Relaxed structures from a DFT study of Cl substituting for Co at the coincidence interface of Si-terminated CoSi2(111) with two sheets of graphene

They can include metastable forms and reference structures, such as a clean host or a free molecule. Learned potentials proposed many of the starting structures, and made any amorphous part.

A periodic cell (ClCo31Si64), relaxed in r2SCAN+rVV10:
96
Lattice="10.6141 0 0 0 10.6141 0 0 0 10.6141" pbc="T T T"
Si 1.292 1.334 1.328
Si 9.329 1.335 1.328
Si 1.324 3.991 1.324
Si 3.979 4.023 1.327
Si 6.64 4.022 1.329
Si 9.296 3.988 1.32
Si 1.327 6.633 1.32
Si 3.978 6.6 1.33
Si 6.643 6.599 1.326
Si 9.296 6.633 1.324
Si 1.293 9.287 1.329
Si 9.33 9.287 1.327
Si 3.81 1.505 1.499
Si 6.81 1.503 1.497
Si 3.812 9.119 1.497
Si 6.811 9.118 1.498
Co 2.674 0.004 2.633
Co 7.947 0.004 2.634
Co 5.31 2.641 2.632
Co 5.312 7.982 2.633
Co 0.003 2.661 2.654
Co 2.654 5.311 2.653
Co 7.967 5.311 2.652
Co 0.004 7.961 2.653
Si 1.326 1.331 3.982
Si 3.98 1.335 4.015
Si 6.639 1.336 4.017
Si 9.297 1.329 3.981
Si 1.33 3.986 3.976
Si 3.986 3.99 3.983
Si 6.637 3.989 3.982
Si 9.29 3.984 3.979
Si 1.33 6.637 3.98
Si 3.987 6.632 3.981
Si 6.636 6.633 3.984
Si 9.292 6.638 3.975
Si 1.328 9.292 3.98
Si 3.978 9.288 4.016
Si 6.643 9.286 4.016
Si 9.296 9.292 3.984
Co 0.004 0.004 5.304
Co 5.311 0.004 5.304
Co 2.653 2.662 5.304
Co 7.968 2.66 5.304
Co 0.004 5.311 5.304
Co 5.311 5.311 5.304
Co 2.654 7.962 5.305
Co 7.968 7.96 5.304
Si 1.326 1.33 6.624
Si 3.978 1.336 6.593
Si 6.644 1.334 6.592
Si 9.294 1.33 6.628
Si 1.33 3.984 6.633
Si 3.986 3.989 6.625
Si 6.635 3.99 6.627
Si 9.292 3.985 6.629
Si 1.332 6.638 6.63
Si 3.985 6.633 6.627
Si 6.636 6.632 6.625
Si 9.292 6.636 6.633
Si 1.325 9.293 6.627
Si 3.983 9.286 6.592
Si 6.642 9.287 6.593
Si 9.296 9.291 6.626
Co 2.675 0.004 7.975
Co 7.947 0.004 7.976
Co 5.31 2.64 7.975
Co 0.004 2.661 7.955
Co 2.655 5.31 7.956
Co 7.967 5.31 7.955
Co 0.005 7.961 7.955
Co 5.311 7.981 7.976
Si 3.811 1.504 9.111
Si 6.809 1.503 9.112
Si 3.812 9.119 9.112
Si 6.811 9.117 9.11
Si 1.292 1.335 9.281
Si 9.329 1.335 9.28
Si 1.326 3.989 9.285
Si 3.979 4.023 9.283
Si 6.643 4.022 9.278
Si 9.295 3.989 9.289
Si 1.325 6.634 9.288
Si 3.981 6.6 9.279
Si 6.642 6.599 9.282
Si 9.297 6.631 9.285
Si 1.293 9.287 9.28
Si 9.33 9.288 9.28
Co 0.004 0.004 10.611
Cl 5.312 0.004 10.611
Co 2.673 2.64 10.611
Co 7.944 2.64 10.612
Co 0.004 5.311 10.611
Co 5.311 5.311 10.611
Co 2.677 7.982 10.611
Co 7.949 7.982 10.611

A periodic cell (C84ClCo35Si72), relaxed in r2SCAN+rVV10 with the first 69 atoms held:
192
Lattice="5.6295 9.7506 0 -11.259 0 0 0 0 20.6422" pbc="T T T"
C -9.938 0.454 15.361
C -2.432 0.453 15.366
C -4.844 0.918 15.366
C -1.091 0.918 15.361
C -7.257 1.382 15.364
C -3.504 1.382 15.369
C -9.669 1.847 15.358
C -5.916 1.847 15.364
C -8.33 2.31 15.364
C -0.823 2.311 15.358
C -3.235 2.775 15.366
C 0.517 2.775 15.361
C -5.648 3.239 15.358
C -1.894 3.239 15.364
C -8.061 3.704 15.366
C -4.308 3.704 15.361
C -6.72 4.168 15.361
C 0.786 4.169 15.366
C -1.627 4.632 15.364
C 2.126 4.632 15.369
C -4.04 5.097 15.358
C -0.287 5.098 15.364
C -6.452 5.561 15.358
C -2.7 5.56 15.364
C -5.112 6.025 15.361
C 2.394 6.025 15.366
C -0.019 6.489 15.358
C 3.735 6.489 15.364
C -2.432 6.954 15.366
C 1.321 6.954 15.361
C -4.844 7.419 15.366
C -1.091 7.419 15.361
C -3.504 7.883 15.369
C 4.002 7.883 15.364
C -5.916 8.348 15.364
C 1.59 8.347 15.358
C -0.823 8.812 15.358
C 2.929 8.811 15.364
C -3.236 9.276 15.366
C 0.517 9.275 15.361
C -1.895 9.74 15.364
C 5.611 9.74 15.358
Si -9.134 0.296 18.769
Si -5.378 0.299 18.769
Si -1.629 0.3 18.769
Si -3.504 3.547 18.769
Si 0.252 3.55 18.769
Si -7.258 3.551 18.769
Si -5.378 6.8 18.769
Si -1.629 6.801 18.769
Si 2.125 6.797 18.769
Co -9.133 2.464 19.424
Co -5.382 2.466 19.424
Co -1.626 2.467 19.424
Co -7.255 5.717 19.424
Co -3.503 5.714 19.424
Co 0.248 5.716 19.424
Co -5.382 8.966 19.424
Co -1.626 8.968 19.424
Co 2.126 8.964 19.424
Si -7.257 1.382 20.189
Si -3.504 1.382 20.186
Si 0.249 1.382 20.189
Si -5.38 4.632 20.189
Si -1.627 4.632 20.189
Si 2.126 4.632 20.186
Si -3.504 7.883 20.186
Si 0.249 7.883 20.189
Si 4.002 7.883 20.189
Si -9.133 2.463 1.066
Si -5.383 2.463 1.069
Si -1.629 2.463 1.065
Si -7.256 5.714 1.064
Si -3.506 5.714 1.065
Si 0.248 5.714 1.063
Si -5.382 8.964 1.063
Si -1.628 8.966 1.065
Si 2.124 8.965 1.065
Co -7.261 1.378 1.843
Co -3.503 1.379 1.839
Co 0.249 1.379 1.832
Co -5.382 4.632 1.84
Co -1.629 4.629 1.833
Co 2.127 4.63 1.831
Co -3.506 7.882 1.829
Co 0.248 7.882 1.833
Co 4.002 7.881 1.829
Si -9.137 0.295 2.576
Si -5.382 0.298 2.576
Si -1.628 0.296 2.57
Si -7.257 3.545 2.576
Si -3.507 3.545 2.573
Si 0.249 3.544 2.559
Si -5.382 6.798 2.568
Si -1.632 6.799 2.56
Si 2.127 6.799 2.558
Si -7.276 1.365 4.144
Si -3.509 1.366 4.138
Si 0.241 1.37 4.121
Si -5.392 4.627 4.139
Si -1.637 4.621 4.125
Si 2.119 4.62 4.125
Si -3.514 7.875 4.118
Si 0.239 7.875 4.126
Si 3.996 7.874 4.116
Co -9.161 0.278 4.877
Co -5.393 0.286 4.875
Co -1.622 0.279 4.868
Co -7.27 3.535 4.874
Co -3.514 3.537 4.869
Co 0.241 3.535 4.851
Co -5.389 6.805 4.866
Co -1.64 6.791 4.852
Co 2.122 6.792 4.853
Si -9.14 2.46 5.641
Si -5.39 2.454 5.643
Si -1.642 2.466 5.627
Si -7.274 5.694 5.628
Si -3.505 5.693 5.626
Si 0.241 5.706 5.608
Si -1.631 8.955 5.64
Si 2.103 8.955 5.631
Si -5.39 8.954 5.738
Si -9.133 0.293 7.129
Si -1.674 0.31 7.105
Si 0.241 3.576 7.124
Si -5.39 6.739 7.1
Si -1.603 6.769 7.125
Si 2.084 6.769 7.127
Si -5.388 0.262 7.179
Si -7.287 3.55 7.177
Si -3.497 3.546 7.173
Co -9.154 2.403 7.948
Co -1.632 2.406 7.929
Co -5.391 2.452 7.934
Co -7.234 5.747 7.929
Co -3.553 5.732 7.927
Co 0.24 5.704 7.887
Co -1.687 8.969 7.947
Co 2.172 8.96 7.933
Si -7.229 1.392 8.586
Si -3.55 1.386 8.579
Si -5.396 4.582 8.579
Si -1.649 4.615 8.562
Si 2.128 4.618 8.563
Si 0.242 7.883 8.565
Si 0.228 1.613 8.666
Si -3.32 7.744 8.658
Si 3.868 7.795 8.654
Cl -5.551 8.835 9.527
C -6.25 0.433 12.044
C -4.909 0.897 12.04
C -7.323 1.362 12.048
C -4.642 2.291 12.036
C -7.054 2.756 12.034
C -3.301 2.755 12.044
C -5.714 3.219 12.035
C -8.126 3.684 12.04
C -0.62 3.683 12.05
C -3.034 4.149 12.04
C 0.72 4.148 12.043
C -1.692 4.612 12.035
C 0.988 5.541 12.034
C -1.424 6.006 12.045
C -0.084 6.469 12.04
C 0.184 7.863 12.048
C -2.496 0.434 12.12
C -8.663 0.898 12.109
C -9.734 1.827 12.114
C -2.229 1.827 12.089
C -0.889 2.291 12.102
C 1.793 3.219 12.057
C -5.446 4.613 12.061
C -7.858 5.078 12.054
C -4.105 5.078 12.069
C -6.518 5.543 12.086
C 2.329 6.006 12.053
C -3.837 6.47 12.121
C -2.496 6.934 12.093
C 2.597 7.399 12.084
C -2.228 8.327 12.106
C 1.525 8.327 12.068
C -0.889 8.791 12.061
C 1.793 9.72 12.071
C 0.184 1.362 12.165
C -6.249 6.934 12.156
C -4.907 7.398 12.2
C 3.937 7.864 12.154
C -3.301 9.255 12.164
C 4.205 9.258 12.199
C -4.639 8.792 12.25
C 5.545 9.722 12.252

A slab (C84ClCo35Si72), relaxed in r2SCAN+rVV10 with the first 69 atoms held:
192
Lattice="5.6295 9.7506 0 -11.259 0 0 0 0 30.24" pbc="T T F"
C -9.938 0.454 9.83
C -2.432 0.453 9.834
C -4.844 0.918 9.834
C -1.091 0.918 9.83
C -7.257 1.382 9.833
C -3.504 1.382 9.837
C -9.669 1.847 9.827
C -5.916 1.847 9.832
C -8.33 2.31 9.832
C -0.823 2.311 9.827
C -3.235 2.775 9.834
C 0.517 2.775 9.83
C -5.648 3.239 9.827
C -1.894 3.239 9.832
C -8.061 3.704 9.834
C -4.308 3.704 9.83
C -6.72 4.168 9.83
C 0.786 4.169 9.834
C -1.627 4.632 9.833
C 2.126 4.632 9.837
C -4.04 5.097 9.827
C -0.287 5.098 9.832
C -6.452 5.561 9.827
C -2.7 5.56 9.832
C -5.112 6.025 9.83
C 2.394 6.025 9.834
C -0.019 6.489 9.827
C 3.735 6.489 9.832
C -2.432 6.954 9.834
C 1.321 6.954 9.83
C -4.844 7.419 9.834
C -1.091 7.419 9.83
C -3.504 7.883 9.837
C 4.002 7.883 9.833
C -5.916 8.348 9.832
C 1.59 8.347 9.827
C -0.823 8.812 9.827
C 2.929 8.811 9.832
C -3.236 9.276 9.834
C 0.517 9.275 9.83
C -1.895 9.74 9.832
C 5.611 9.74 9.827
Si -9.134 0.296 13.237
Si -5.378 0.299 13.237
Si -1.629 0.3 13.237
Si -3.504 3.547 13.237
Si 0.252 3.55 13.237
Si -7.258 3.551 13.237
Si -5.378 6.8 13.237
Si -1.629 6.801 13.237
Si 2.125 6.797 13.237
Co -9.133 2.464 13.892
Co -5.382 2.466 13.892
Co -1.626 2.467 13.892
Co -7.255 5.717 13.892
Co -3.503 5.714 13.892
Co 0.248 5.716 13.892
Co -5.382 8.966 13.892
Co -1.626 8.968 13.892
Co 2.126 8.964 13.892
Si -7.257 1.382 14.658
Si -3.504 1.382 14.655
Si 0.249 1.382 14.657
Si -5.38 4.632 14.657
Si -1.627 4.632 14.658
Si 2.126 4.632 14.655
Si -3.504 7.883 14.655
Si 0.249 7.883 14.657
Si 4.002 7.883 14.658
C -6.262 0.338 6.46
C -2.509 0.338 6.46
C -8.674 0.802 6.46
C -4.921 0.802 6.46
C -7.334 1.267 6.46
C 0.172 1.267 6.459
C -9.747 1.731 6.46
C -2.241 1.731 6.46
C -4.653 2.195 6.46
C -0.9 2.195 6.46
C -7.066 2.66 6.46
C -3.313 2.659 6.46
C -5.726 3.124 6.46
C 1.78 3.124 6.46
C -8.138 3.588 6.46
C -0.632 3.588 6.46
C -3.045 4.053 6.46
C 0.708 4.052 6.46
C -5.457 4.517 6.459
C -1.705 4.517 6.46
C -7.87 4.981 6.46
C -4.117 4.981 6.46
C -6.53 5.445 6.46
C 0.976 5.445 6.46
C -1.436 5.91 6.46
C 2.317 5.91 6.46
C -3.849 6.374 6.46
C -0.096 6.374 6.46
C -6.262 6.839 6.46
C -2.509 6.838 6.46
C -4.921 7.303 6.46
C 2.585 7.303 6.46
C 0.172 7.767 6.459
C 3.925 7.767 6.46
C -2.241 8.231 6.46
C 1.512 8.231 6.46
C -4.653 8.696 6.46
C -0.9 8.696 6.46
C -3.313 9.16 6.46
C 4.193 9.16 6.46
C 1.78 9.624 6.46
C 5.533 9.624 6.46
Si -9.137 2.462 16.179
Si -5.383 2.464 16.184
Si -1.625 2.461 16.179
Si -7.255 5.719 16.175
Si -3.507 5.718 16.179
Si 0.247 5.715 16.174
Si -5.383 8.964 16.175
Si -1.632 8.964 16.179
Si 2.129 8.964 16.175
Co 2.126 4.633 16.948
Co 0.249 7.882 16.95
Co -7.266 1.376 16.965
Co -3.498 1.379 16.96
Co 0.249 1.378 16.957
Co -5.38 4.638 16.962
Co -1.629 4.631 16.951
Co -3.507 7.884 16.955
Co 4.003 7.882 16.952
Si -9.139 0.295 17.722
Si -5.38 0.298 17.684
Si -1.626 0.295 17.716
Si -7.257 3.548 17.684
Si -3.505 3.548 17.689
Si 0.249 3.547 17.682
Si -5.383 6.802 17.716
Si -1.63 6.799 17.683
Si 2.127 6.8 17.678
Si 0.239 1.374 19.245
Si 2.114 4.623 19.246
Si -3.514 7.874 19.243
Si 0.237 7.872 19.247
Si 3.991 7.873 19.234
Si -7.291 1.359 19.269
Si -3.498 1.363 19.264
Si -5.391 4.642 19.265
Si -1.636 4.624 19.25
Co -9.175 0.272 20.046
Co -5.395 0.287 19.979
Co -1.613 0.276 20.032
Co -7.272 3.538 19.979
Co -3.512 3.541 19.991
Co 0.239 3.537 19.985
Co -5.39 6.818 20.032
Co -1.641 6.791 19.985
Co 2.117 6.791 19.98
Si -5.393 2.455 20.744
Si -7.27 5.702 20.747
Si 0.239 5.707 20.738
Si 2.11 8.957 20.747
Si -9.14 2.463 20.765
Si -1.641 2.462 20.76
Si -3.512 5.701 20.761
Si -5.396 8.953 20.81
Si -1.63 8.957 20.764
Si -9.179 0.268 22.329
Si -5.383 0.269 22.28
Si -1.612 0.265 22.307
Si -3.499 3.548 22.297
Si -7.281 3.555 22.28
Si 0.241 3.558 22.276
Si -5.399 6.824 22.308
Si -1.62 6.782 22.276
Si 2.086 6.772 22.277
Co -5.391 2.455 23.021
Co -7.252 5.745 23.031
Co 0.229 5.7 23.013
Co 2.158 8.95 23.032
Co -9.137 2.425 23.06
Co -1.64 2.414 23.052
Co -3.552 5.724 23.053
Co -1.66 8.977 23.059
Si -7.222 1.398 23.686
Si -3.556 1.374 23.68
Si 0.24 1.53 23.725
Si -5.411 4.586 23.679
Si -1.652 4.615 23.696
Si 2.13 4.628 23.691
Si -3.379 7.797 23.722
Si 0.251 7.883 23.691
Si 3.932 7.838 23.782
Cl -6.337 8.409 25.542

A slab (C84ClCo35Si72), relaxed in r2SCAN+rVV10 with the first 69 atoms held:
192
Lattice="5.6295 9.7506 0 -11.259 0 0 0 0 30.24" pbc="T T F"
C -9.938 0.454 9.83
C -2.432 0.453 9.834
C -4.844 0.918 9.834
C -1.091 0.918 9.83
C -7.257 1.382 9.833
C -3.504 1.382 9.837
C -9.669 1.847 9.827
C -5.916 1.847 9.832
C -8.33 2.31 9.832
C -0.823 2.311 9.827
C -3.235 2.775 9.834
C 0.517 2.775 9.83
C -5.648 3.239 9.827
C -1.894 3.239 9.832
C -8.061 3.704 9.834
C -4.308 3.704 9.83
C -6.72 4.168 9.83
C 0.786 4.169 9.834
C -1.627 4.632 9.833
C 2.126 4.632 9.837
C -4.04 5.097 9.827
C -0.287 5.098 9.832
C -6.452 5.561 9.827
C -2.7 5.56 9.832
C -5.112 6.025 9.83
C 2.394 6.025 9.834
C -0.019 6.489 9.827
C 3.735 6.489 9.832
C -2.432 6.954 9.834
C 1.321 6.954 9.83
C -4.844 7.419 9.834
C -1.091 7.419 9.83
C -3.504 7.883 9.837
C 4.002 7.883 9.833
C -5.916 8.348 9.832
C 1.59 8.347 9.827
C -0.823 8.812 9.827
C 2.929 8.811 9.832
C -3.236 9.276 9.834
C 0.517 9.275 9.83
C -1.895 9.74 9.832
C 5.611 9.74 9.827
Si -9.134 0.296 13.237
Si -5.378 0.299 13.237
Si -1.629 0.3 13.237
Si -3.504 3.547 13.237
Si 0.252 3.55 13.237
Si -7.258 3.551 13.237
Si -5.378 6.8 13.237
Si -1.629 6.801 13.237
Si 2.125 6.797 13.237
Co -9.133 2.464 13.892
Co -5.382 2.466 13.892
Co -1.626 2.467 13.892
Co -7.255 5.717 13.892
Co -3.503 5.714 13.892
Co 0.248 5.716 13.892
Co -5.382 8.966 13.892
Co -1.626 8.968 13.892
Co 2.126 8.964 13.892
Si -7.257 1.382 14.658
Si -3.504 1.382 14.655
Si 0.249 1.382 14.657
Si -5.38 4.632 14.657
Si -1.627 4.632 14.658
Si 2.126 4.632 14.655
Si -3.504 7.883 14.655
Si 0.249 7.883 14.657
Si 4.002 7.883 14.658
Cl -4.576 8.819 3.562
C -3.81 0.006 6.46
C -0.058 0.007 6.485
C -6.224 0.471 6.463
C -2.47 0.47 6.466
C -8.637 0.933 6.476
C -4.884 0.935 6.459
C -7.297 1.399 6.466
C 0.21 1.398 6.475
C -9.709 1.862 6.469
C -2.202 1.863 6.463
C -4.615 2.328 6.459
C -0.862 2.327 6.465
C -7.028 2.792 6.461
C -3.275 2.792 6.459
C -5.688 3.257 6.459
C 1.818 3.255 6.46
C -8.1 3.721 6.459
C -0.595 3.721 6.459
C -3.007 4.186 6.461
C 0.746 4.185 6.458
C -5.42 4.65 6.463
C -1.667 4.65 6.459
C -7.832 5.114 6.459
C -4.079 5.115 6.466
C -6.491 5.579 6.466
C 1.014 5.578 6.456
C -1.4 6.044 6.461
C 2.355 6.043 6.458
C -3.812 6.508 6.476
C -0.058 6.507 6.458
C -6.222 6.972 6.476
C -2.472 6.972 6.47
C -4.883 7.435 6.486
C 2.624 7.436 6.461
C 0.21 7.9 6.459
C 3.964 7.9 6.47
C -2.204 8.365 6.477
C 1.551 8.364 6.459
C -4.615 8.828 6.481
C -0.864 8.828 6.466
C -3.274 9.293 6.486
C 4.233 9.293 6.476
Si -9.137 2.462 16.178
Si -5.382 2.464 16.183
Si -1.625 2.462 16.178
Si -7.256 5.719 16.178
Si -3.506 5.718 16.179
Si 0.248 5.715 16.175
Si -5.382 8.965 16.175
Si -1.632 8.964 16.178
Si 2.128 8.963 16.179
Co -1.628 4.631 16.949
Co 2.126 4.632 16.947
Co 0.248 7.882 16.949
Co -7.264 1.378 16.962
Co -3.498 1.378 16.959
Co 0.249 1.379 16.956
Co -5.381 4.638 16.961
Co -3.507 7.883 16.954
Co 4.004 7.883 16.956
Si -9.137 0.296 17.712
Si -5.38 0.298 17.684
Si -1.626 0.297 17.712
Si -7.257 3.548 17.684
Si -3.504 3.548 17.685
Si 0.25 3.548 17.685
Si -5.381 6.801 17.712
Si -1.629 6.799 17.685
Si 2.126 6.8 17.685
Si 0.24 1.377 19.243
Si -1.634 4.625 19.248
Si 2.113 4.625 19.246
Si -3.511 7.873 19.242
Si 0.239 7.871 19.247
Si 3.99 7.872 19.243
Si -7.284 1.364 19.264
Si -3.496 1.364 19.262
Si -5.39 4.644 19.264
Co -9.167 0.276 20.03
Co -5.39 0.286 19.981
Co -1.613 0.277 20.03
Co -7.27 3.543 19.981
Co -3.51 3.542 19.981
Co 0.24 3.539 19.987
Co -5.389 6.819 20.031
Co -1.638 6.79 19.988
Co 2.116 6.791 19.988
Si -5.389 2.457 20.74
Si 0.239 5.706 20.747
Si -9.138 2.465 20.757
Si -1.641 2.465 20.757
Si -7.271 5.7 20.757
Si -3.509 5.699 20.758
Si -5.39 8.958 20.795
Si -1.628 8.957 20.756
Si 2.107 8.958 20.757
Si -9.179 0.268 22.311
Si -5.39 0.273 22.281
Si -1.602 0.268 22.31
Si -7.281 3.548 22.28
Si -3.499 3.547 22.281
Si 0.24 3.555 22.281
Si -5.392 6.832 22.312
Si -1.624 6.782 22.281
Si 2.102 6.782 22.281
Co -9.141 2.419 23.049
Co -1.639 2.418 23.049
Co -5.39 2.456 23.016
Co -7.236 5.721 23.049
Co -3.547 5.722 23.05
Co 0.238 5.705 23.023
Co -1.667 8.976 23.048
Co 2.146 8.976 23.049
Si -7.226 1.395 23.678
Si -3.556 1.396 23.678
Si 0.24 1.495 23.714
Si -5.392 4.575 23.677
Si -1.649 4.616 23.688
Si 2.125 4.616 23.689
Si -3.41 7.814 23.712
Si 3.888 7.812 23.712
Si 0.239 7.885 23.688

A slab (C84Co36Si72), relaxed in r2SCAN+rVV10 with the first 69 atoms held:
192
Lattice="5.6295 9.7506 0 -11.259 0 0 0 0 30.24" pbc="T T F"
C -9.938 0.454 9.83
C -2.432 0.453 9.834
C -4.844 0.918 9.834
C -1.091 0.918 9.83
C -7.257 1.382 9.833
C -3.504 1.382 9.837
C -9.669 1.847 9.827
C -5.916 1.847 9.832
C -8.33 2.31 9.832
C -0.823 2.311 9.827
C -3.235 2.775 9.834
C 0.517 2.775 9.83
C -5.648 3.239 9.827
C -1.894 3.239 9.832
C -8.061 3.704 9.834
C -4.308 3.704 9.83
C -6.72 4.168 9.83
C 0.786 4.169 9.834
C -1.627 4.632 9.833
C 2.126 4.632 9.837
C -4.04 5.097 9.827
C -0.287 5.098 9.832
C -6.452 5.561 9.827
C -2.7 5.56 9.832
C -5.112 6.025 9.83
C 2.394 6.025 9.834
C -0.019 6.489 9.827
C 3.735 6.489 9.832
C -2.432 6.954 9.834
C 1.321 6.954 9.83
C -4.844 7.419 9.834
C -1.091 7.419 9.83
C -3.504 7.883 9.837
C 4.002 7.883 9.833
C -5.916 8.348 9.832
C 1.59 8.347 9.827
C -0.823 8.812 9.827
C 2.929 8.811 9.832
C -3.236 9.276 9.834
C 0.517 9.275 9.83
C -1.895 9.74 9.832
C 5.611 9.74 9.827
Si -9.134 0.296 13.237
Si -5.378 0.299 13.237
Si -1.629 0.3 13.237
Si -3.504 3.547 13.237
Si 0.252 3.55 13.237
Si -7.258 3.551 13.237
Si -5.378 6.8 13.237
Si -1.629 6.801 13.237
Si 2.125 6.797 13.237
Co -9.133 2.464 13.892
Co -5.382 2.466 13.892
Co -1.626 2.467 13.892
Co -7.255 5.717 13.892
Co -3.503 5.714 13.892
Co 0.248 5.716 13.892
Co -5.382 8.966 13.892
Co -1.626 8.968 13.892
Co 2.126 8.964 13.892
Si -7.257 1.382 14.658
Si -3.504 1.382 14.655
Si 0.249 1.382 14.657
Si -5.38 4.632 14.657
Si -1.627 4.632 14.658
Si 2.126 4.632 14.655
Si -3.504 7.883 14.655
Si 0.249 7.883 14.657
Si 4.002 7.883 14.658
C -6.236 0.448 6.463
C -2.483 0.448 6.463
C -8.649 0.912 6.463
C -4.896 0.912 6.463
C -7.309 1.376 6.463
C 0.197 1.376 6.462
C -9.721 1.841 6.463
C -2.215 1.841 6.463
C -4.628 2.305 6.463
C -0.875 2.305 6.463
C -7.041 2.769 6.463
C -3.288 2.769 6.463
C -5.7 3.234 6.463
C 1.806 3.233 6.463
C -8.113 3.698 6.463
C -0.607 3.698 6.463
C -3.019 4.162 6.463
C 0.733 4.162 6.463
C -5.432 4.627 6.462
C -1.679 4.626 6.463
C -7.845 5.091 6.463
C -4.092 5.091 6.463
C -6.505 5.555 6.463
C 1.002 5.555 6.463
C -1.411 6.019 6.463
C 2.342 6.019 6.463
C -3.824 6.484 6.463
C -0.071 6.484 6.463
C -6.236 6.948 6.463
C -2.483 6.948 6.463
C -4.896 7.412 6.463
C 2.61 7.412 6.463
C 0.197 7.877 6.462
C 3.95 7.877 6.463
C -2.215 8.341 6.463
C 1.538 8.341 6.463
C -4.628 8.805 6.463
C -0.875 8.805 6.463
C -3.288 9.269 6.463
C 4.218 9.27 6.463
C 1.806 9.734 6.463
C 5.559 9.734 6.463
Si -9.134 2.464 16.178
Si -5.381 2.464 16.178
Si -1.628 2.464 16.178
Si -7.257 5.715 16.178
Si -3.504 5.714 16.178
Si 0.248 5.714 16.178
Si -5.381 8.965 16.178
Si -1.628 8.965 16.178
Si 2.125 8.964 16.178
Co -7.257 1.381 16.955
Co -3.504 1.381 16.953
Co 0.249 1.381 16.954
Co -5.38 4.632 16.954
Co -1.627 4.632 16.955
Co 2.126 4.631 16.953
Co -3.504 7.882 16.953
Co 0.249 7.882 16.954
Co 4.002 7.882 16.955
Si -9.133 0.298 17.687
Si -5.38 0.298 17.687
Si -1.627 0.298 17.687
Si -7.257 3.548 17.687
Si -3.503 3.548 17.687
Si 0.25 3.548 17.687
Si -5.38 6.798 17.687
Si -1.627 6.799 17.687
Si 2.126 6.798 17.687
Si -7.269 1.37 19.256
Si -3.516 1.37 19.255
Si 0.237 1.37 19.256
Si -5.392 4.62 19.256
Si -1.639 4.62 19.256
Si 2.114 4.62 19.255
Si -3.516 7.87 19.255
Si 0.237 7.87 19.256
Si 3.99 7.87 19.256
Co -9.145 0.287 19.988
Co -5.392 0.287 19.988
Co -1.639 0.287 19.988
Co -7.269 3.537 19.988
Co -3.516 3.537 19.988
Co 0.238 3.537 19.988
Co -5.392 6.787 19.988
Co -1.639 6.787 19.988
Co 2.114 6.787 19.988
Si -9.144 2.454 20.762
Si -5.391 2.454 20.762
Si -1.638 2.454 20.762
Si -7.268 5.704 20.762
Si -3.515 5.704 20.762
Si 0.238 5.704 20.762
Si -5.391 8.954 20.762
Si -1.638 8.954 20.762
Si 2.115 8.954 20.762
Si -9.145 0.286 22.29
Si -5.392 0.286 22.29
Si -1.639 0.286 22.29
Si -7.269 3.536 22.29
Si -3.516 3.536 22.29
Si 0.237 3.536 22.29
Si -5.392 6.786 22.29
Si -1.639 6.786 22.29
Si 2.114 6.786 22.29
Co -9.146 2.452 23.045
Co -5.393 2.452 23.045
Co -1.64 2.452 23.045
Co -7.269 5.702 23.045
Co -3.516 5.702 23.045
Co 0.237 5.702 23.045
Co -5.393 8.952 23.045
Co -1.64 8.952 23.045
Co 2.113 8.952 23.045
Si -7.269 1.368 23.7
Si -3.516 1.368 23.701
Si 0.237 1.368 23.7
Si -5.393 4.619 23.7
Si -1.64 4.618 23.7
Si 2.113 4.619 23.7
Si -3.517 7.869 23.7
Si 0.237 7.869 23.7
Si 3.99 7.869 23.7
